Relaxed point defects in CdZn4Te4Se (Imm2)

Each is one defect in a periodic cell, named by the atoms that it adds and removes. Nearby atoms may have rearranged, and its site needn't be the most stable one. Unless it was free, the lattice is the bulk crystal's, which may come from another functional.

Bi in place of one Se atom (BiCd10Se9Te40Zn40, atomic moments summing to 0.7 μB), relaxed in r2SCAN+rVV10:
100
Lattice="2.1519 -10.7086 9.1458 8.6075 0 -12.1944 6.4557 10.7086 9.1458" pbc="T T T"
Se 6.495 0.012 -7.664
Te 10.759 4.228 -7.422
Cd 4.345 -0.003 -6.12
Cd 8.639 -0.003 -6.089
Zn 8.604 -4.372 -5.951
Te 8.629 -6.483 -4.389
Te 8.598 -2.248 -4.411
Te 8.616 2.22 -4.361
Te 12.913 6.509 -4.389
Zn 10.789 -6.428 -2.87
Zn 10.778 -2.267 -2.93
Zn 6.457 -2.077 -2.901
Zn 6.444 2.069 -2.874
Zn 10.806 2.346 -2.888
Zn 10.765 6.475 -2.875
Se 2.104 -0.004 -1.602
Se 6.309 -0.004 -1.599
Bi 10.733 -0.011 -1.584
Te 6.462 -4.218 -1.351
Te 10.769 -8.553 -1.342
Te 10.76 -4.332 -1.326
Te 6.459 4.223 -1.331
Te 10.758 4.38 -1.3
Te 15.064 8.485 -1.335
Cd 13.098 0.078 -0.064
Cd 4.196 0.013 0.006
Cd 8.412 0.082 -0.028
Zn 8.617 -8.633 0.163
Zn 4.32 -4.339 0.17
Zn 8.596 -4.32 0.183
Zn 12.905 -4.336 0.195
Zn 8.589 4.362 0.207
Zn 12.932 4.362 0.183
Zn 12.912 8.653 0.163
Te 4.32 -6.48 1.689
Te 8.624 -6.477 1.696
Te 4.301 -2.208 1.713
Te 8.581 -2.17 1.693
Te 12.897 -2.171 1.679
Te 4.294 2.217 1.731
Te 12.929 2.236 1.723
Te 8.607 6.51 1.714
Te 12.908 6.499 1.701
Te 8.573 2.244 1.751
Zn 6.479 -6.362 3.199
Zn 10.755 -6.354 3.234
Zn 2.154 -2.09 3.215
Zn 6.446 -2.071 3.227
Zn 10.736 -2.063 3.188
Zn 15.039 -2.069 3.19
Zn 2.146 2.073 3.232
Zn 10.757 2.061 3.198
Zn 15.087 2.091 3.221
Zn 6.452 6.386 3.212
Zn 10.765 6.361 3.225
Zn 6.431 2.111 3.262
Se 2.155 -0.009 4.523
Se 6.437 0.013 4.536
Se 10.746 0.002 4.512
Se 15.047 0.004 4.498
Te 6.468 -8.492 4.734
Te 6.482 -4.24 4.74
Te 10.765 -4.208 4.747
Te 10.77 4.223 4.743
Te 10.753 8.497 4.748
Te 2.164 -4.238 4.752
Te 6.456 4.269 4.771
Cd 12.903 0.057 6.05
Cd 4.282 -0.009 6.097
Cd 8.598 0.002 6.074
Cd 17.182 -0.038 6.062
Zn 4.322 -8.642 6.239
Zn 4.337 -4.386 6.247
Zn 8.618 -4.355 6.284
Zn 4.301 4.378 6.276
Zn 8.623 4.363 6.267
Zn 12.926 4.362 6.255
Zn 8.601 8.625 6.251
Te 4.322 -6.509 7.794
Te 4.328 -2.257 7.775
Te 8.611 -2.213 7.799
Te 12.912 -2.126 7.809
Te 4.334 2.228 7.799
Te 8.632 2.22 7.786
Te 12.928 2.237 7.803
Te 8.616 6.489 7.807
Zn 6.454 -6.365 9.329
Zn 6.452 -2.096 9.309
Zn 10.751 -2.064 9.304
Zn 6.491 2.079 9.3
Zn 10.774 2.076 9.296
Zn 6.463 6.358 9.32
Se 6.597 -0.001 10.573
Se 10.814 0.012 10.602
Te 6.464 4.223 10.844
Te 6.446 -4.23 10.858
Cd 8.705 0.012 12.186
Zn 8.627 4.355 12.347
Te 8.6 -2.198 13.898
Te 8.62 2.225 13.891

Ge in place of one Se atom (Cd5GeSe4Te20Zn20, charge +2), relaxed in r2SCAN+rVV10:
50
Lattice="-8.6075 0 6.0972 2.1519 10.7086 3.0486 -4.3038 0 -12.1944" pbc="T T T"
Te -4.29 2.174 -10.492
Zn -6.401 2.034 -8.957
Se -10.449 0.039 -7.602
Te -6.49 4.2 -7.457
Te -2.159 8.564 -7.464
Te -2.188 4.237 -7.403
Cd -8.406 0.016 -5.965
Zn -4.366 4.387 -5.96
Zn -8.598 4.379 -5.892
Zn -4.257 8.642 -5.903
Se -4.249 10.694 -4.614
Te -4.444 2.21 -4.456
Te -4.373 6.454 -4.382
Te -8.63 2.257 -4.344
Te -8.614 6.488 -4.345
Cd -2.122 10.673 -3.079
Zn -2.386 2.21 -2.997
Zn -10.776 2.095 -2.863
Zn -2.238 6.245 -2.904
Zn -6.512 2.145 -2.844
Zn -6.498 6.348 -2.81
Zn -10.761 6.403 -2.834
Se -10.754 0.008 -1.563
Se -6.46 0.018 -1.61
Te -2.324 8.422 -1.416
Te -2.21 4.166 -1.263
Te -6.487 8.476 -1.285
Te -6.503 4.211 -1.233
Cd -8.616 0.007 -0.063
Zn -0.272 8.539 0.049
Zn -0.019 4.334 0.229
Zn -8.685 4.388 0.212
Zn -4.364 4.401 0.245
Zn -4.371 8.6 0.215
Zn -8.65 8.653 0.167
Cd -4.717 0.009 0.284
Ge 0.814 10.672 0.8
Te -0.023 6.527 1.727
Te -4.27 2.265 1.756
Te -8.663 6.49 1.763
Te -4.365 6.529 1.821
Te -8.628 2.082 1.891
Zn -2.171 6.329 3.239
Zn -6.366 2.102 3.329
Zn -6.545 6.381 3.296
Te -6.474 4.285 4.824
Te -2.104 8.448 4.788
Te -6.429 8.671 4.961
Cd -8.421 0.035 5.964
Zn -4.173 8.675 6.402

Ge in place of one Se atom (Cd5GeSe4Te20Zn20, charge +4), relaxed in r2SCAN+rVV10:
50
Lattice="-8.6075 0 6.0972 2.1519 10.7086 3.0486 -4.3038 0 -12.1944" pbc="T T T"
Te -4.303 2.213 -10.314
Zn -6.5 2.112 -8.901
Te -6.49 4.198 -7.333
Te -2.148 8.438 -7.258
Cd -4.662 0.045 -6.249
Cd -8.693 0.015 -6.006
Zn -4.322 4.438 -5.915
Zn -8.593 4.315 -5.776
Zn -4.336 8.557 -5.845
Se -4.54 10.691 -4.687
Te -4.313 2.214 -4.38
Te -8.638 2.172 -4.255
Te -8.613 6.473 -4.303
Te -4.33 6.461 -4.273
Zn -2.121 2.783 -3.141
Zn -2.15 6.343 -2.862
Zn -6.474 2.152 -2.82
Zn -10.683 6.365 -2.762
Zn -6.49 6.419 -2.78
Zn -10.754 2.124 -2.705
Cd -10.273 10.678 -2.637
Se -6.199 0.013 -1.648
Ge -0.024 10.691 -1.613
Te -6.457 4.256 -1.312
Te -2.173 8.544 -1.337
Te -10.75 4.254 -1.226
Te -2.117 4.329 -1.158
Te -6.486 8.535 -1.225
Cd -8.297 0.018 -0.192
Zn 0.013 7.933 -0.079
Zn -8.579 4.35 0.197
Zn -4.369 4.389 0.196
Zn -4.343 8.588 0.234
Zn 0.087 4.306 0.315
Zn -8.594 8.536 0.333
Te -8.536 2.166 1.742
Se -8.616 10.679 1.72
Te -4.315 2.315 1.79
Te -8.577 6.401 1.815
Te -4.308 6.48 1.756
Te 0.009 6.4 1.909
Zn -6.428 6.326 3.279
Zn -2.235 6.282 3.3
Zn -6.404 2.157 3.367
Cd -2.503 10.697 3.49
Se -6.476 0.021 4.54
Te -6.402 8.549 4.791
Te -6.424 4.264 4.884
Te -2.168 8.386 4.855
Zn -4.268 8.6 6.416

Ge in place of one Se atom (Cd5GeSe4Te20Zn20, charge +3, atomic moments summing to 0.5 μB), loosely relaxed in r2SCAN+rVV10:
50
Lattice="-8.6075 0 6.0972 2.1519 10.7086 3.0486 -4.3038 0 -12.1944" pbc="T T T"
Te -4.34 2.229 -10.422
Zn -6.457 2.049 -8.891
Se -10.698 0.01 -7.655
Te -6.459 4.194 -7.375
Te -2.182 8.419 -7.363
Cd -4.279 0.019 -6.184
Cd -8.571 0.001 -6.039
Zn -4.293 4.392 -5.931
Zn -8.579 4.339 -5.847
Zn -4.298 8.632 -5.838
Se -4.307 10.695 -4.569
Te -8.602 2.204 -4.343
Te -4.347 2.22 -4.329
Te -8.586 6.451 -4.313
Te -4.301 6.462 -4.337
Ge -2.187 0.039 -3.937
Zn -2.149 2.642 -3.005
Zn -10.756 2.111 -2.877
Zn -2.145 6.382 -2.875
Zn -6.517 2.113 -2.786
Zn -10.688 6.309 -2.795
Zn -6.437 6.362 -2.814
Cd -10.275 10.678 -2.708
Se -6.49 0.007 -1.544
Te -10.741 4.187 -1.273
Te -6.459 4.238 -1.281
Te -6.444 8.488 -1.297
Te -2.2 8.531 -1.268
Te -2.15 4.366 -1.176
Cd -8.698 0.013 -0.084
Zn 0.005 8.095 0.036
Zn 0.059 4.336 0.25
Zn -8.606 4.386 0.203
Zn -4.37 4.382 0.242
Zn -8.6 8.561 0.173
Zn -4.373 8.607 0.273
Se -8.634 10.689 1.385
Te -8.55 2.219 1.772
Te -4.286 2.269 1.793
Te -8.593 6.475 1.772
Te -4.317 6.485 1.789
Te 0.009 6.392 1.885
Zn -6.405 2.134 3.341
Zn -6.467 6.333 3.267
Zn -2.211 6.315 3.31
Cd -2.623 10.702 3.427
Te -6.432 4.26 4.844
Te -6.4 8.518 4.829
Te -2.138 8.432 4.856
Zn -4.257 8.588 6.406

Ge in place of one Se atom (Cd10GeSe9Te40Zn40, charge -2), relaxed in r2SCAN+rVV10:
100
Lattice="2.1519 -10.7086 9.1458 8.6075 0 -12.1944 6.4557 10.7086 9.1458" pbc="T T T"
Se 6.473 -0.008 -7.658
Te 10.762 4.238 -7.421
Cd 4.323 0.002 -6.102
Cd 8.618 0.005 -6.054
Zn 8.58 -4.339 -5.922
Te 8.62 -6.468 -4.363
Te 8.608 -2.243 -4.39
Te 8.6 2.26 -4.398
Te 12.926 6.481 -4.357
Cd 15.052 10.693 -3.055
Zn 6.478 -2.034 -2.874
Zn 6.484 2.051 -2.864
Zn 10.755 -6.373 -2.815
Zn 10.769 -2.003 -2.818
Zn 10.758 1.996 -2.833
Zn 10.762 6.37 -2.846
Ge 10.762 0.002 -1.651
Se 2.131 -0.007 -1.568
Se 6.426 0.005 -1.542
Te 10.765 -8.534 -1.31
Te 6.469 -4.204 -1.333
Te 10.765 -4.241 -1.334
Te 6.458 4.215 -1.313
Te 10.742 4.243 -1.35
Te 15.076 8.487 -1.32
Cd 8.781 0.015 -0.127
Cd 12.74 -0.008 -0.124
Cd 4.293 0.012 -0.016
Zn 8.606 -8.638 0.194
Zn 4.323 -4.333 0.183
Zn 8.627 -4.291 0.196
Zn 12.887 -4.319 0.21
Zn 8.624 4.316 0.207
Zn 12.869 4.301 0.185
Zn 12.911 8.629 0.173
Te 4.298 -6.473 1.718
Te 8.596 -6.46 1.691
Te 4.31 -2.2 1.731
Te 8.587 -2.169 1.73
Te 12.931 -2.186 1.736
Te 4.301 2.212 1.737
Te 8.577 2.191 1.739
Te 12.934 2.183 1.729
Te 8.612 6.491 1.709
Te 12.899 6.462 1.692
Zn 6.465 -6.373 3.228
Zn 10.74 -6.343 3.223
Zn 2.166 -2.076 3.246
Zn 6.475 -2.082 3.244
Zn 10.753 -2.086 3.203
Zn 15.052 -2.09 3.235
Zn 10.757 2.077 3.184
Zn 15.052 2.099 3.236
Zn 6.452 6.384 3.215
Zn 10.763 6.362 3.231
Zn 2.161 2.071 3.257
Zn 6.464 2.091 3.251
Se 6.44 0.003 4.546
Se 10.752 0.005 4.515
Se 15.067 0.005 4.528
Se 2.158 -0.006 4.555
Te 6.457 -8.5 4.778
Te 6.473 -4.252 4.764
Te 2.156 -4.237 4.778
Te 10.764 -4.22 4.775
Te 10.767 4.227 4.763
Te 6.466 4.266 4.761
Te 10.761 8.498 4.769
Cd 4.305 -0.001 6.144
Cd 8.606 0.001 6.074
Cd 12.899 0.023 6.059
Zn 4.301 -8.633 6.278
Zn 4.332 -4.371 6.278
Zn 8.616 -4.364 6.3
Zn 4.319 4.359 6.277
Zn 8.618 4.354 6.279
Zn 12.915 4.364 6.287
Zn 8.603 8.629 6.261
Te 4.295 -6.497 7.835
Te 4.311 -2.259 7.796
Te 8.606 -2.207 7.813
Te 12.915 -2.173 7.805
Te 8.613 2.213 7.81
Te 12.917 2.218 7.814
Te 4.311 2.252 7.8
Te 8.613 6.485 7.825
Zn 6.454 -6.356 9.345
Zn 10.759 -2.067 9.313
Zn 6.435 -2.048 9.317
Zn 6.442 2.038 9.312
Zn 10.762 2.083 9.316
Zn 6.464 6.334 9.351
Se 6.484 -0.002 10.644
Se 10.788 0.01 10.622
Te 6.441 -4.213 10.865
Te 6.448 4.198 10.872
Cd 8.619 0.008 12.162
Zn 8.594 4.346 12.39
Te 8.604 -2.196 13.911
Te 8.608 2.205 13.919

Ge in place of one Se atom (Cd10GeSe9Te40Zn40, atomic moments summing to 1.1 μB), relaxed in r2SCAN+rVV10:
100
Lattice="2.1519 -10.7086 9.1458 8.6075 0 -12.1944 6.4557 10.7086 9.1458" pbc="T T T"
Se 6.466 0.006 -7.652
Te 10.749 4.24 -7.422
Cd 8.614 0.011 -6.085
Zn 8.587 -4.363 -5.93
Te 8.603 -6.475 -4.371
Te 8.555 -2.237 -4.405
Te 12.908 6.506 -4.404
Te 8.669 2.193 -4.315
Zn 10.751 -6.393 -2.857
Zn 6.42 -2.086 -2.877
Zn 6.465 2.073 -2.871
Zn 10.762 6.399 -2.882
Zn 10.605 -2.124 -2.783
Zn 10.89 2.158 -2.805
Se 2.132 0 -1.574
Se 6.403 -0.01 -1.578
Ge 10.768 0.008 -1.647
Te 10.753 -8.519 -1.316
Te 10.74 -4.294 -1.308
Te 6.447 -4.227 -1.317
Te 6.458 4.225 -1.328
Te 10.77 4.307 -1.316
Te 15.057 8.502 -1.333
Cd 8.597 -0.123 -0.09
Cd 12.915 0.151 -0.091
Cd 4.268 0.001 0.001
Zn 8.599 -8.635 0.187
Zn 8.599 -4.377 0.214
Zn 4.288 -4.34 0.19
Zn 12.904 -4.326 0.195
Zn 8.608 4.328 0.2
Zn 12.924 4.37 0.188
Zn 12.909 8.655 0.166
Te 4.3 -6.476 1.72
Te 4.283 -2.207 1.728
Te 8.586 -2.241 1.742
Te 12.89 -2.139 1.654
Te 8.617 2.148 1.668
Te 4.296 2.214 1.722
Te 12.931 2.254 1.748
Te 8.606 6.479 1.709
Te 12.903 6.504 1.702
Te 8.602 -6.505 1.756
Cd 10.764 10.707 3.038
Zn 2.133 -2.075 3.24
Zn 6.429 -2.083 3.238
Zn 10.768 -2.08 3.195
Zn 15.032 -2.051 3.192
Zn 2.151 2.077 3.239
Zn 6.461 2.055 3.204
Zn 10.749 2.066 3.202
Zn 15.079 2.086 3.238
Zn 6.455 6.367 3.224
Zn 10.758 6.36 3.224
Zn 6.439 -6.357 3.253
Zn 10.762 -6.377 3.27
Se 2.151 0.003 4.541
Se 6.442 -0.004 4.536
Se 10.755 -0.006 4.513
Se 15.058 0.006 4.524
Te 6.467 4.227 4.738
Te 6.458 -8.502 4.772
Te 2.145 -4.228 4.774
Te 6.437 -4.223 4.793
Te 10.755 -4.22 4.766
Te 10.763 4.225 4.751
Te 10.734 8.493 4.757
Cd 4.297 -0.015 6.112
Cd 8.609 0.005 6.076
Cd 12.901 0.018 6.07
Cd 17.202 -0.002 6.084
Zn 4.304 -8.629 6.278
Zn 4.284 -4.329 6.316
Zn 8.603 -4.344 6.294
Zn 4.312 4.372 6.254
Zn 8.615 4.354 6.264
Zn 12.901 4.354 6.291
Zn 8.588 8.634 6.265
Te 4.297 -6.48 7.823
Te 8.588 -2.199 7.811
Te 12.907 -2.179 7.805
Te 4.35 2.245 7.783
Te 8.632 2.221 7.801
Te 12.917 2.217 7.814
Te 8.598 6.484 7.807
Te 4.225 -2.193 7.879
Zn 6.454 -6.355 9.332
Zn 6.426 -2.067 9.318
Zn 10.749 -2.081 9.307
Zn 6.485 2.094 9.309
Zn 10.773 2.079 9.321
Zn 6.447 6.373 9.323
Se 6.506 0.02 10.614
Se 10.777 -0.002 10.614
Te 6.446 -4.221 10.862
Te 6.458 4.241 10.858
Cd 8.642 0.007 12.188
Zn 8.604 4.35 12.384
Te 8.593 -2.206 13.905
Te 8.613 2.216 13.916

Ge in place of one Se atom (Cd10GeSe9Te40Zn40, charge -1, atomic moments summing to 0.6 μB), relaxed in r2SCAN+rVV10:
100
Lattice="2.1519 -10.7086 9.1458 8.6075 0 -12.1944 6.4557 10.7086 9.1458" pbc="T T T"
Se 6.482 -0.003 -7.634
Te 10.764 4.222 -7.409
Cd 4.318 0.001 -6.102
Cd 8.624 0.01 -6.041
Zn 8.587 -4.331 -5.886
Te 8.601 -6.489 -4.375
Te 12.91 6.485 -4.371
Te 8.629 -2.223 -4.35
Te 8.623 2.24 -4.35
Zn 6.453 -2.071 -2.899
Zn 6.445 2.079 -2.901
Zn 10.742 6.408 -2.871
Zn 10.743 -6.415 -2.847
Zn 10.731 -2.111 -2.682
Zn 10.724 2.113 -2.683
Se 2.112 -0.012 -1.572
Se 6.333 0.004 -1.605
Ge 10.779 -0.002 -1.594
Te 10.755 -8.543 -1.304
Te 10.748 -4.329 -1.288
Te 6.445 -4.214 -1.327
Te 6.451 4.226 -1.332
Te 10.746 4.332 -1.295
Te 15.067 8.487 -1.319
Cd 8.605 0.018 -0.23
Cd 12.915 -0.009 -0.203
Cd 4.251 0.005 0.001
Zn 8.598 -8.642 0.198
Zn 4.29 -4.328 0.186
Zn 8.588 -4.329 0.219
Zn 12.91 -4.344 0.216
Zn 8.59 4.336 0.221
Zn 12.906 4.329 0.211
Zn 12.919 8.641 0.187
Te 4.287 -6.468 1.717
Te 8.595 -6.483 1.727
Te 4.289 -2.2 1.734
Te 12.914 -2.171 1.693
Te 8.581 -2.148 1.679
Te 4.297 2.211 1.732
Te 8.586 2.164 1.691
Te 12.913 2.164 1.685
Te 8.598 6.49 1.726
Te 12.912 6.484 1.717
Zn 6.442 -6.354 3.236
Zn 10.751 -6.357 3.244
Zn 6.462 -2.069 3.224
Zn 15.038 -2.083 3.216
Zn 10.742 -2.05 3.168
Zn 6.462 2.065 3.225
Zn 10.752 2.071 3.169
Zn 15.027 2.078 3.214
Zn 6.448 6.358 3.238
Zn 10.761 6.353 3.227
Zn 2.146 -2.075 3.257
Zn 2.157 2.067 3.252
Se 10.746 0.011 4.51
Se 15.048 -0.001 4.522
Se 2.155 -0.003 4.562
Se 6.424 -0.001 4.551
Te 10.75 -4.194 4.743
Te 10.766 4.215 4.749
Te 6.43 -8.492 4.759
Te 2.142 -4.235 4.786
Te 6.446 -4.228 4.773
Te 6.446 4.225 4.77
Te 10.748 8.49 4.754
Cd 8.601 0.004 6.072
Cd 12.89 0.021 6.068
Cd 17.185 -0.02 6.089
Cd 4.293 -0.004 6.164
Zn 4.288 -8.641 6.279
Zn 4.299 -4.339 6.309
Zn 8.609 -4.346 6.278
Zn 4.307 4.323 6.316
Zn 8.615 4.349 6.263
Zn 12.904 4.357 6.292
Zn 8.601 8.626 6.261
Te 4.291 -6.496 7.825
Te 8.607 -2.209 7.804
Te 12.916 -2.168 7.818
Te 8.613 2.218 7.801
Te 12.909 2.218 7.821
Te 8.599 6.479 7.809
Te 4.258 -2.234 7.861
Te 4.262 2.22 7.869
Zn 6.452 -6.36 9.335
Zn 6.442 -2.079 9.305
Zn 10.754 -2.075 9.315
Zn 6.451 2.065 9.303
Zn 10.754 2.084 9.321
Zn 6.45 6.351 9.339
Se 6.576 -0.004 10.6
Se 10.792 0.004 10.619
Te 6.449 -4.228 10.866
Te 6.446 4.215 10.866
Cd 8.659 0.001 12.196
Zn 8.589 4.35 12.39
Te 8.597 -2.211 13.917
Te 8.597 2.212 13.922

Ge in place of one Se atom (Cd10GeSe9Te40Zn40, charge +1, atomic moments summing to 1.8 μB), relaxed in r2SCAN+rVV10:
100
Lattice="2.1519 -10.7086 9.1458 8.6075 0 -12.1944 6.4557 10.7086 9.1458" pbc="T T T"
Se 6.456 -0.008 -7.644
Te 10.762 4.216 -7.405
Cd 8.612 -0.003 -6.107
Zn 8.602 -4.357 -5.891
Te 8.6 -6.483 -4.359
Te 8.6 -2.203 -4.352
Te 8.596 2.208 -4.355
Te 12.917 6.478 -4.37
Zn 10.76 -6.387 -2.857
Zn 10.77 -2.174 -2.88
Zn 10.759 2.171 -2.883
Zn 10.767 6.381 -2.856
Zn 6.441 -2.088 -2.839
Zn 6.441 2.079 -2.844
Se 2.157 -0.005 -1.553
Se 6.462 -0.002 -1.551
Ge 10.766 0.007 -1.626
Te 10.755 -8.51 -1.306
Te 10.758 -4.258 -1.289
Te 6.447 -4.241 -1.304
Te 6.455 4.228 -1.309
Te 10.763 4.253 -1.29
Te 15.067 8.496 -1.32
Cd 4.298 0.001 0.012
Cd 8.599 -0.002 0.02
Cd 12.948 -0.013 0.02
Zn 8.599 -8.642 0.2
Zn 4.292 -4.352 0.212
Zn 8.589 -4.36 0.214
Zn 12.928 -4.366 0.205
Zn 8.595 4.354 0.21
Zn 12.93 4.351 0.211
Zn 12.922 8.63 0.191
Te 4.296 -6.481 1.74
Te 8.595 -6.489 1.75
Te 4.302 -2.208 1.733
Te 8.617 -2.217 1.74
Te 12.905 -2.226 1.736
Te 4.309 2.21 1.738
Te 8.629 2.216 1.737
Te 12.907 2.206 1.728
Te 8.612 6.482 1.738
Te 12.911 6.484 1.74
Zn 10.758 -6.348 3.242
Zn 2.149 -2.085 3.24
Zn 6.442 -2.073 3.244
Zn 15.079 -2.07 3.236
Zn 2.155 2.067 3.239
Zn 6.459 2.07 3.239
Zn 10.774 2.074 3.25
Zn 15.071 2.075 3.239
Zn 6.459 6.358 3.249
Zn 6.436 -6.362 3.259
Zn 10.761 -2.076 3.252
Zn 10.76 6.36 3.253
Se 2.153 -0.008 4.54
Se 6.461 0 4.547
Se 10.763 -0.002 4.547
Se 15.062 0.001 4.542
Te 6.451 -8.502 4.789
Te 2.146 -4.228 4.791
Te 6.46 -4.222 4.788
Te 10.759 -4.235 4.79
Te 6.469 4.221 4.783
Te 10.761 4.226 4.78
Te 10.765 8.502 4.781
Cd 4.302 0.004 6.085
Cd 8.613 0.002 6.101
Cd 12.913 0.005 6.101
Zn 4.299 -8.638 6.296
Zn 4.295 -4.361 6.294
Zn 8.605 -4.348 6.31
Zn 8.615 4.343 6.304
Zn 12.903 4.341 6.304
Zn 4.31 4.353 6.29
Zn 8.613 8.627 6.29
Te 4.307 -6.478 7.833
Te 4.321 -2.204 7.835
Te 8.614 -2.204 7.829
Te 12.918 -2.205 7.838
Te 4.322 2.201 7.838
Te 8.614 2.204 7.829
Te 12.91 2.205 7.838
Te 8.612 6.476 7.827
Cd 6.458 10.7 9.144
Zn 6.474 -2.087 9.342
Zn 10.763 -2.075 9.337
Zn 6.477 2.086 9.341
Zn 10.759 2.079 9.343
Zn 6.465 6.359 9.343
Zn 6.454 -6.363 9.351
Se 6.458 -0.001 10.627
Se 10.76 0 10.638
Te 6.461 -4.233 10.881
Te 6.458 4.233 10.88
Cd 8.616 0 12.2
Cd 12.906 0 12.198
Zn 8.602 4.346 12.403
Te 8.615 -2.211 13.923
Te 8.61 2.206 13.929

Si in place of one Se atom (Cd5Se4SiTe20Zn20, charge +2), relaxed in r2SCAN+rVV10:
50
Lattice="-8.6075 0 6.0972 2.1519 10.7086 3.0486 -4.3038 0 -12.1944" pbc="T T T"
Te -4.302 2.156 -10.524
Zn -6.392 2.04 -8.961
Se -10.414 0.036 -7.558
Te -6.486 4.21 -7.461
Te -2.168 8.577 -7.488
Te -2.215 4.23 -7.425
Cd -8.367 0.012 -5.938
Zn -8.594 4.382 -5.894
Zn -4.37 4.398 -5.947
Zn -4.248 8.645 -5.902
Se -4.241 10.698 -4.619
Te -4.466 2.214 -4.463
Te -4.369 6.464 -4.37
Te -8.644 2.259 -4.341
Te -8.62 6.484 -4.34
Cd -2.134 10.663 -3.065
Zn -2.491 2.05 -2.905
Zn -10.801 2.072 -2.88
Zn -2.247 6.209 -2.87
Zn -6.527 2.148 -2.85
Zn -6.504 6.343 -2.809
Zn -10.785 6.408 -2.849
Si -1.121 0.005 -2.451
Se -10.765 0.003 -1.557
Se -6.435 0.02 -1.618
Te -2.308 8.414 -1.398
Te -2.224 4.117 -1.271
Te -6.49 8.47 -1.277
Te -6.506 4.206 -1.226
Cd -8.599 0.024 -0.102
Zn -0.281 8.658 0.098
Zn -0.043 4.343 0.238
Zn -4.362 4.418 0.25
Zn -8.708 4.465 0.155
Zn -4.371 8.599 0.212
Zn -8.665 8.663 0.151
Cd -4.717 0.02 0.306
Te -0.031 6.561 1.699
Te -4.272 2.288 1.771
Te -8.691 6.503 1.768
Te -4.367 6.539 1.831
Te -8.641 2.023 1.963
Zn -2.157 6.336 3.232
Zn -6.561 6.34 3.271
Zn -6.345 2.087 3.366
Te -6.485 4.286 4.841
Te -2.097 8.446 4.793
Te -6.409 8.712 4.982
Cd -8.462 0.021 5.898
Zn -4.136 8.684 6.438

Si in place of one Se atom (Cd5Se4SiTe20Zn20, charge +4), relaxed in r2SCAN+rVV10:
50
Lattice="-8.6075 0 6.0972 2.1519 10.7086 3.0486 -4.3038 0 -12.1944" pbc="T T T"
Te -4.355 2.234 -10.424
Zn -6.467 2.055 -8.883
Te -6.475 4.193 -7.38
Te -2.216 4.186 -7.363
Te -2.238 8.419 -7.387
Cd -4.351 0.01 -6.123
Cd -8.419 0.012 -5.885
Zn -8.586 4.381 -5.884
Zn -4.355 4.329 -5.848
Zn -4.339 8.607 -5.834
Se -4.365 10.686 -4.595
Te -4.361 6.452 -4.351
Te -4.376 2.164 -4.345
Te -8.679 2.26 -4.346
Te -8.638 6.449 -4.3
Zn -2.225 2.591 -3.09
Zn -10.803 2.093 -2.851
Zn -6.534 2.125 -2.854
Zn -10.764 6.303 -2.81
Zn -6.472 6.35 -2.834
Zn -2.27 6.383 -2.815
Cd -10.586 10.687 -2.776
Se -6.503 0.011 -1.616
Te -6.478 4.224 -1.291
Te -6.542 8.461 -1.294
Te -2.269 8.539 -1.32
Te -2.191 4.297 -1.222
Cd -8.721 0.038 -0.235
Zn -0.123 8.055 -0.083
Zn -8.648 4.591 0.047
Zn -4.38 4.415 0.228
Zn -8.687 8.62 0.174
Zn -4.41 8.608 0.198
Cd -4.825 0.006 0.332
Zn -0.04 4.337 0.256
Se -8.734 10.699 1.433
Te -4.26 2.279 1.743
Te -8.582 2.15 1.755
Te -0.036 6.418 1.839
Te -8.713 6.506 1.784
Te -4.333 6.526 1.78
Zn -6.517 6.179 3.08
Zn -6.326 2.306 3.286
Zn -2.223 6.292 3.299
Si -8.849 0.098 3.53
Se -6.531 0.05 4.417
Te -2.134 8.44 4.798
Te -6.489 4.336 4.877
Te -6.474 8.713 4.88
Zn -4.198 8.493 6.349

Si in place of one Se atom (Cd5Se4SiTe20Zn20, charge +3, atomic moments summing to 0.5 μB), relaxed in r2SCAN+rVV10:
50
Lattice="-8.6075 0 6.0972 2.1519 10.7086 3.0486 -4.3038 0 -12.1944" pbc="T T T"
Te -4.346 2.149 -10.53
Zn -6.413 2.043 -8.931
Se -10.539 0.027 -7.582
Te -2.208 8.541 -7.473
Te -6.466 4.191 -7.413
Te -2.23 4.184 -7.414
Cd -4.315 -0.001 -6.117
Cd -8.458 0.016 -5.95
Zn -8.585 4.38 -5.888
Zn -4.353 4.386 -5.886
Zn -4.273 8.651 -5.869
Se -4.294 10.703 -4.592
Te -4.42 2.201 -4.393
Te -4.353 6.482 -4.352
Te -8.639 2.26 -4.34
Te -8.62 6.468 -4.319
Zn -2.341 2.378 -2.98
Zn -10.812 2.069 -2.92
Zn -6.529 2.141 -2.834
Zn -2.248 6.318 -2.83
Zn -10.748 6.363 -2.799
Zn -6.48 6.369 -2.812
Se -10.831 0.002 -1.598
Se -6.45 0.019 -1.6
Te -6.485 8.477 -1.271
Te -2.259 8.497 -1.344
Te -6.485 4.225 -1.247
Te -2.203 4.24 -1.224
Cd -8.666 0.022 -0.191
Zn -0.157 8.326 0.049
Zn -8.692 4.543 0.058
Zn -8.673 8.66 0.124
Zn -4.366 8.609 0.218
Zn -0.025 4.337 0.257
Zn -4.371 4.421 0.261
Cd -4.775 0.018 0.36
Si 1.155 10.707 0.394
Te -8.714 6.509 1.747
Te -4.277 2.294 1.782
Te -4.33 6.539 1.821
Te -0.014 6.464 1.802
Te -8.612 2.033 1.904
Zn -6.543 6.176 3.109
Zn -2.176 6.316 3.296
Zn -6.334 2.118 3.378
Te -2.115 8.443 4.821
Te -6.483 4.289 4.853
Te -6.421 8.721 4.948
Zn -4.152 8.634 6.447
Cd -6.36 10.698 9.021
